Relaxed structures: amorphous Si76B24 oxynitride with 12% N

A learned potential made each cell by melting and quenching, and DFT then relaxed it at 0 K.

A cell of the glass, with its volume free (B9N7O55Si26), relaxed in r2SCAN+rVV10:
97
Lattice="11.1704 0 0 0 11.1704 0 0 0 11.1704" pbc="T T T"
B 7.779 6.451 0.048
N 0.538 1.548 0.344
O 5.22 3.164 0.774
O 1.245 6.235 0.779
O 3.493 11.151 0.755
N 7.346 5.986 1.163
O 4.172 6.534 1.176
O 6.745 1.062 1.341
O 9.348 0.881 1.405
O 1.839 3.764 1.513
Si 1.065 2.35 1.774
O 8.04 9.865 1.851
Si 7.999 0.301 2.046
Si 5.961 2.348 1.958
Si 1.464 5.245 2.06
B 3.34 6.859 2.222
O 1.533 9.937 2.18
Si 2.723 11.068 2.236
B 6.841 6.42 2.408
O 3.02 8.163 2.433
O 2.036 1.335 2.551
B 1.74 8.657 2.615
O 10.998 2.845 2.703
O 9.394 7.684 2.686
O 6.77 7.777 2.703
O 6.988 3.224 2.85
N 11.155 5.344 2.918
O 2.716 5.843 2.901
Si 8.097 8.641 2.929
O 4.802 1.859 2.985
B 10.54 4.057 3.171
O 0.759 7.908 3.186
Si 10.646 6.957 3.431
O 6.439 5.661 3.493
O 7.826 0.589 3.639
O 3.48 10.67 3.634
O 9.445 4.01 3.954
Si 6.529 4.185 4.092
B 4.681 2.358 4.267
O 8.085 9.316 4.431
O 5.074 3.63 4.578
O 5.736 10.461 4.798
Si 7.325 10.715 4.788
O 10.183 6.945 4.978
Si 4.247 11.051 5.014
O 4.266 1.5 5.227
O 7.476 4.073 5.428
Si 9.075 3.773 5.49
O 9.409 2.265 5.997
O 7.663 0.238 6.195
O 9.966 4.789 6.393
Si 10.296 6.371 6.476
O 3.676 10.512 6.468
Si 8.72 1.169 6.972
O 0.566 6.858 7.046
O 2.767 1.273 7.419
B 3.333 0.04 7.616
O 9.741 0.127 7.649
O 9.33 7.072 7.556
O 4.426 5.753 7.718
O 6.888 7.025 7.923
O 2.433 3.842 7.996
O 7.971 2.03 8.125
O 2.237 8.401 8.177
O 4.776 8.398 8.195
Si 0.733 7.886 8.306
Si 5.365 6.914 8.383
O 11.021 9.231 8.449
Si 2.194 2.314 8.491
Si 8.246 7.569 8.609
Si 3.563 4.776 8.717
O 8.459 9.173 8.832
Si 9.769 10.178 8.818
O 0.653 2.018 9.017
O 9.267 4.364 9.035
Si 3.492 8.981 8.993
N 3.507 10.677 9
Si 8.323 3.023 9.344
O 4.592 3.723 9.353
O 0.421 7.016 9.637
B 10.208 3.834 9.94
N 2.811 5.694 9.959
O 5.334 6.564 9.992
N 2.657 1.883 10.117
O 6.957 3.346 10.072
O 8.316 6.889 10.108
O 5.194 1.263 10.157
O 9.905 10.994 10.222
B 1.237 1.786 10.306
O 0.217 4.446 10.28
Si 3.721 0.58 10.395
N 9.563 2.593 10.421
Si 5.461 2.861 10.373
Si 1.143 5.792 10.393
O 3.461 8.332 10.498
Si 3.922 6.784 10.781
Si 10.075 1.162 11.166

A cell of the glass, with its volume free (B8N8O56Si28), relaxed in r2SCAN+rVV10:
100
Lattice="11.3279 0 0 0 11.3279 0 0 0 11.3279" pbc="T T T"
O 1.552 2.593 0.071
O 3.344 4.597 0.145
Si 3.072 6.19 0.144
B 7.832 8.594 0.248
Si 5.955 6.867 0.496
Si 1.532 1.116 0.69
O 9.081 8.399 0.747
O 4.392 6.856 0.853
O 6.643 8.267 0.891
O 6.007 0.931 0.971
O 1.744 6.443 1.022
O 6.954 5.651 1.073
O 5.424 3.198 1.232
N 1.759 9.276 1.308
O 2.931 0.944 1.614
O 0.289 0.977 1.699
Si 1.186 7.706 1.837
B 9.576 7.852 1.924
O 10.93 7.582 1.955
Si 6.004 2.042 2.211
B 3.796 0.32 2.404
O 1.14 3.246 2.686
O 3.802 10.365 2.8
Si 0.083 2.021 2.907
O 9.872 2.51 2.888
Si 2.352 9.534 2.907
N 8.771 7.592 3.03
O 4.805 1.196 3.143
O 7.172 2.585 3.14
N 2.115 7.916 3.315
Si 8.632 2.486 3.917
O 2.267 5.416 3.905
O 1.494 10.356 4.018
Si 1.568 3.994 4.062
B 8.225 7.513 4.162
O 0.538 1.311 4.3
O 8.556 0.97 4.447
Si 2.046 6.865 4.645
O 2.601 2.995 4.824
O 0.163 4.181 4.802
Si 4.838 0.856 4.854
Si 1.604 0.295 5.008
O 8.896 3.625 5.047
O 6.135 11.246 5.035
O 3.315 0.374 5.091
O 0.611 6.937 5.356
Si 7.741 0.051 5.478
N 7.799 7.538 5.473
O 8.604 10.024 5.515
O 4.99 2.275 5.587
O 5.769 6.19 5.648
O 3.279 7.029 5.711
Si 10.3 4.011 5.865
Si 3.609 3.023 6.109
B 6.902 6.71 6.214
O 3.844 4.548 6.433
Si 4.343 6.068 6.446
Si 8.66 8.682 6.466
O 10.68 2.635 6.648
N 1.275 0.405 6.675
O 10.238 5.396 6.686
Si 11.183 6.81 6.828
O 10.091 8.075 6.807
O 7.692 0.855 6.866
B 2.591 0.705 7.365
Si 0.031 1.386 7.428
N 2.941 2.156 7.395
O 7.198 6.593 7.552
O 7.795 9.179 7.731
O 10.107 0.508 7.976
O 4.71 6.317 8.014
O 3.399 11.183 8.031
N 0.916 6.823 8.052
Si 8.564 0.959 8.224
O 3.126 8.612 8.266
B 2.059 2.719 8.386
O 6.517 4.3 8.428
Si 6.161 5.896 8.608
O 0.868 2.078 8.653
O 8.559 2.512 8.702
O 5.539 9.847 8.85
Si 3.907 9.873 8.891
Si 1.926 7.671 8.982
Si 7.158 9.841 9.049
O 2.449 3.751 9.185
O 7.787 0.001 9.256
Si 7.408 3.375 9.408
O 2.853 6.761 10.012
O 1.202 8.769 10.027
O 6.414 2.297 10.074
N 6.382 6.218 10.256
O 7.714 9.044 10.307
O 3.499 9.978 10.475
O 7.982 4.29 10.631
O 3.932 2.126 10.657
Si 2.8 3.323 10.693
O 1.389 11.32 10.897
Si 1.947 9.789 11.015
B 7.199 5.308 11.087
Si 5.406 2.119 11.272

A cell of the glass, with its volume free (B9N7O55Si26), relaxed in r2SCAN+rVV10:
97
Lattice="10.9572 0 0 0 10.9572 0 0 0 10.9572" pbc="T T T"
B 1.502 0.279 0.047
O 8.388 7.255 0.003
Si 5.263 1.863 0.171
Si 9.773 4.527 0.164
O 1.448 1.611 0.265
N 0.145 3.563 0.661
B 10.748 9.849 0.737
Si 8.429 8.643 0.793
O 6.272 0.744 0.863
Si 7.779 1.351 0.907
N 1.057 10.343 1.139
O 4.574 2.792 1.279
O 7.451 2.861 1.386
O 9.94 8.947 1.37
O 8.94 4.931 1.515
O 8.973 0.836 1.872
O 7.32 8.665 1.92
O 3.253 9.004 2.138
Si 0.811 3.415 2.273
O 2.399 3.391 2.409
Si 8.019 3.954 2.418
Si 2.078 10.129 2.426
O 4.905 6.926 2.624
Si 3.982 3.278 2.715
O 2.905 0.51 2.805
O 0.293 1.989 2.889
Si 9.699 1.656 3.12
Si 4.31 8.314 3.112
O 0.295 4.625 3.239
O 6.809 4.637 3.171
O 4.449 4.667 3.334
O 8.953 3.069 3.413
Si 7.059 8.508 3.512
Si 5.681 5.798 3.634
O 5.536 9.165 3.702
O 1.254 9.593 3.709
O 1.188 6.979 3.891
B 3.385 0.992 3.993
N 4.33 2.077 3.953
N 7.179 6.893 3.999
O 6.969 1.218 4.254
O 8.001 9.585 4.251
O 9.575 0.675 4.377
Si 0.283 5.728 4.39
O 3.354 8.15 4.596
Si 1.629 8.329 4.602
O 9.789 6.331 4.717
Si 8.101 0.138 4.795
Si 5.695 2.012 4.971
O 2.945 0.432 5.171
O 5.065 6.231 5.205
Si 8.237 6.287 5.204
O 6.009 3.463 5.652
O 8.142 4.745 5.824
O 1.017 5.206 5.764
Si 4.136 7.301 5.916
O 1.111 8.617 6.083
O 5.518 1.092 6.303
N 8.074 0.127 6.479
O 7.89 7.241 6.488
B 0.35 9.697 6.522
Si 2.319 0.742 6.621
O 2.854 6.587 6.573
O 1.939 2.332 6.735
B 2.009 5.516 6.652
O 9.977 9.536 6.651
Si 7.06 3.972 6.798
O 4.769 8.49 6.808
O 0.937 10.887 6.808
B 9.05 10.376 7.236
Si 6.777 0.866 7.31
O 3.354 0.38 7.79
N 7.357 2.529 7.824
O 2.143 4.706 7.751
O 6.664 5.231 7.814
Si 7.395 6.72 7.932
Si 1.521 3.246 7.987
Si 5.468 9.086 8.202
O 6.203 10.563 8.207
O 6.445 7.856 8.612
O 8.998 10.521 8.57
O 8.78 6.581 8.743
N 0.695 2.801 9.239
O 4.279 9.383 9.268
Si 3.531 10.834 9.319
Si 7.642 2.775 9.532
B 9.146 10.296 9.881
O 2.068 10.624 9.93
O 8.679 3.949 9.997
B 9.158 6.62 10.036
O 6.105 2.829 10.109
O 4.238 1.01 10.218
O 8.298 1.467 10.308
O 10.264 5.915 10.435
O 10.384 10.399 10.461
B 0.769 2.668 10.627
O 8.11 9.8 10.643

A cell of the glass, with its volume free (B8N8O56Si28), relaxed in r2SCAN+rVV10:
100
Lattice="11.1798 0 0 0 11.1798 0 0 0 11.1798" pbc="T T T"
Si 1.971 1.94 0.038
O 9.242 8.694 0.137
O 0.395 2.313 0.154
Si 5.6 3.396 0.192
Si 8.665 3.701 0.221
O 4.622 4.709 0.351
O 4.035 7.498 0.448
N 10.634 11.034 0.4
O 6.41 6.536 0.627
O 9.022 2.187 0.739
Si 1.115 10.488 0.665
O 6.803 9.284 1.003
O 4.57 9.816 1.176
O 8.991 4.68 1.442
B 4.335 8.453 1.4
Si 8.264 8.694 1.416
O 2.655 2.336 1.456
B 5.862 10.176 1.493
O 5.742 2.701 1.675
B 6.791 6.624 1.909
N 8.124 7.155 2.083
O 10.787 6.431 2.215
O 1.606 10.322 2.183
N 6.361 0.077 2.382
Si 9.261 5.943 2.374
O 4.487 8.087 2.709
O 8.681 9.668 2.661
Si 5.656 1.593 2.813
O 1.366 8.16 2.906
Si 2.701 2.069 3.045
O 5.986 6.259 2.966
B 1.202 9.475 3.179
O 4.172 1.419 3.371
B 4.868 6.946 3.368
Si 7.633 10.632 3.407
Si 0.463 6.961 3.487
O 1.463 1.209 3.626
O 2.636 3.48 3.795
O 8.54 0.706 3.887
O 9.067 5.543 3.934
O 6.596 2.389 4.232
N 1.51 5.861 4.163
O 4.191 6.529 4.447
N 0.643 9.908 4.448
N 10.599 7.615 4.744
O 6.852 10.043 4.722
Si 1.724 4.306 4.826
Si 1.267 0.284 4.962
Si 7.974 1.585 5.093
B 6.142 3.405 5.246
O 0.389 3.515 5.221
Si 2.767 6.432 5.205
Si 9.336 6.493 5.227
B 10.958 8.979 5.208
O 2.732 0.302 5.617
O 9.21 2.425 5.641
O 4.884 3.502 5.625
B 6.268 10.808 5.747
O 7.181 4.065 5.784
O 8.042 7.327 5.791
O 0.195 0.995 5.96
O 2.417 7.806 5.955
O 7.054 0.755 6.139
N 2.7 4.942 6.095
Si 10.776 2.474 6.151
O 5.061 10.518 6.24
O 9.502 5.275 6.357
O 10.47 9.429 6.42
Si 4.163 4.463 6.792
Si 8.16 4.563 7.003
O 4.99 5.859 6.962
Si 3.655 11.138 6.951
Si 7.759 7.299 7.411
Si 2.352 8.37 7.492
O 2.714 9.913 7.545
O 10.83 2.963 7.7
O 6.319 7.964 7.804
O 7.542 5.755 7.891
Si 10.509 8.733 7.884
N 3.967 1.099 8.032
O 8.329 3.282 7.966
O 0.821 8.055 8.019
Si 5.03 6.975 8.138
O 9.165 7.812 8.056
O 4.147 3.775 8.222
O 3.556 7.624 8.275
Si 9.66 2.931 8.834
Si 3.948 2.35 9.033
O 10.32 9.776 9.103
O 9.737 1.479 9.55
O 5.247 6.288 9.564
O 2.589 2.644 9.938
O 9.602 3.999 10.08
O 5.086 2.374 10.257
Si 10.436 9.582 10.694
O 7.114 3.845 11
O 2.118 0.313 11.096
Si 10.23 1.421 11.127
Si 4.97 6.247 11.125
O 0.773 9.057 11.105

A cell of the glass, with its volume free (B9N7O55Si26), relaxed in r2SCAN+rVV10:
97
Lattice="11.058 0 0 0 11.058 0 0 0 11.058" pbc="T T T"
B 2.22 10.768 0.013
O 2.732 9.508 0.149
B 9.292 1.009 0.203
N 0.209 4.419 0.219
Si 4.466 6.279 0.216
O 2.654 3.315 0.324
O 2.834 5.918 0.335
O 9.487 6.913 0.306
O 2.988 0.741 0.435
Si 1.877 4.683 0.539
O 6.994 3.332 0.813
Si 8.162 7.555 1.02
O 8.278 1.092 1.121
B 10.986 4.356 1.613
O 4.93 6.672 1.743
Si 7.301 2.152 1.871
O 7.51 6.375 1.933
O 1.195 4.925 2.201
N 8.486 8.824 2.232
O 5.907 1.46 2.329
B 9.571 9.668 2.337
O 10.076 3.808 2.369
N 10.47 10.501 2.698
Si 6.16 6.618 2.799
O 3.327 1.723 2.89
O 7.951 2.759 3.229
O 3.482 4.708 3.291
B 2.112 1.67 3.501
Si 4.815 1.696 3.489
Si 1.945 4.399 3.62
O 1.464 2.876 3.656
Si 9.45 3.092 3.719
O 6.441 7.955 3.692
Si 7.65 9.025 3.798
O 1.5 0.552 3.935
O 5.906 5.492 3.919
Si 10.944 0.269 4.062
O 10.159 1.715 4.127
O 6.962 10.451 4.149
O 5.16 3.045 4.318
Si 4.701 4.568 4.401
O 4.764 0.561 4.611
O 9.622 4.21 4.863
O 8.78 8.981 4.993
O 1.604 5.014 5.064
Si 6.053 11.051 5.371
N 10.616 10.55 5.579
B 9.252 10.041 5.776
O 4.068 4.955 5.856
O 6.853 1.19 6.157
B 9.469 4.57 6.188
Si 2.554 4.667 6.384
O 5.457 10.037 6.44
O 10.401 5.418 6.739
O 8.462 10.662 6.711
O 0.973 7.582 6.826
O 2.464 3.133 6.855
O 8.409 4.064 6.868
O 1.929 9.944 6.877
B 7.919 0.861 6.965
O 3.846 8.131 7.043
Si 0.52 10.749 6.985
O 0.933 1.218 7.273
Si 2.261 8.441 7.377
O 1.91 5.449 7.639
Si 0.456 6.221 7.575
Si 5.018 9.141 7.685
O 8.343 1.71 7.953
Si 1.761 2.323 8.074
Si 8.11 3.332 8.291
O 6.416 8.72 8.338
O 10.76 10.254 8.299
N 6.979 6.172 8.741
O 0.712 3.136 9.013
O 8.894 8.042 8.99
O 2.183 8.247 8.994
O 4.213 9.827 8.957
O 2.926 1.871 9.1
N 6.652 3.673 9.069
O 10.992 6.433 9.098
Si 7.291 7.684 9.226
O 9.302 3.818 9.3
B 6.333 5.148 9.305
Si 10.075 7.478 9.934
Si 3.398 8.787 9.932
Si 10.809 10.241 9.91
Si 10.585 3.329 10.102
O 1.046 0.004 10.441
O 4.406 7.623 10.381
O 10.954 8.735 10.441
N 5.338 5.064 10.504
Si 3.371 2.043 10.648
Si 5.97 3.481 10.611
O 9.485 10.886 10.601
O 4.948 2.24 10.743
O 7.179 8.041 10.887
O 10.135 2.062 11.002
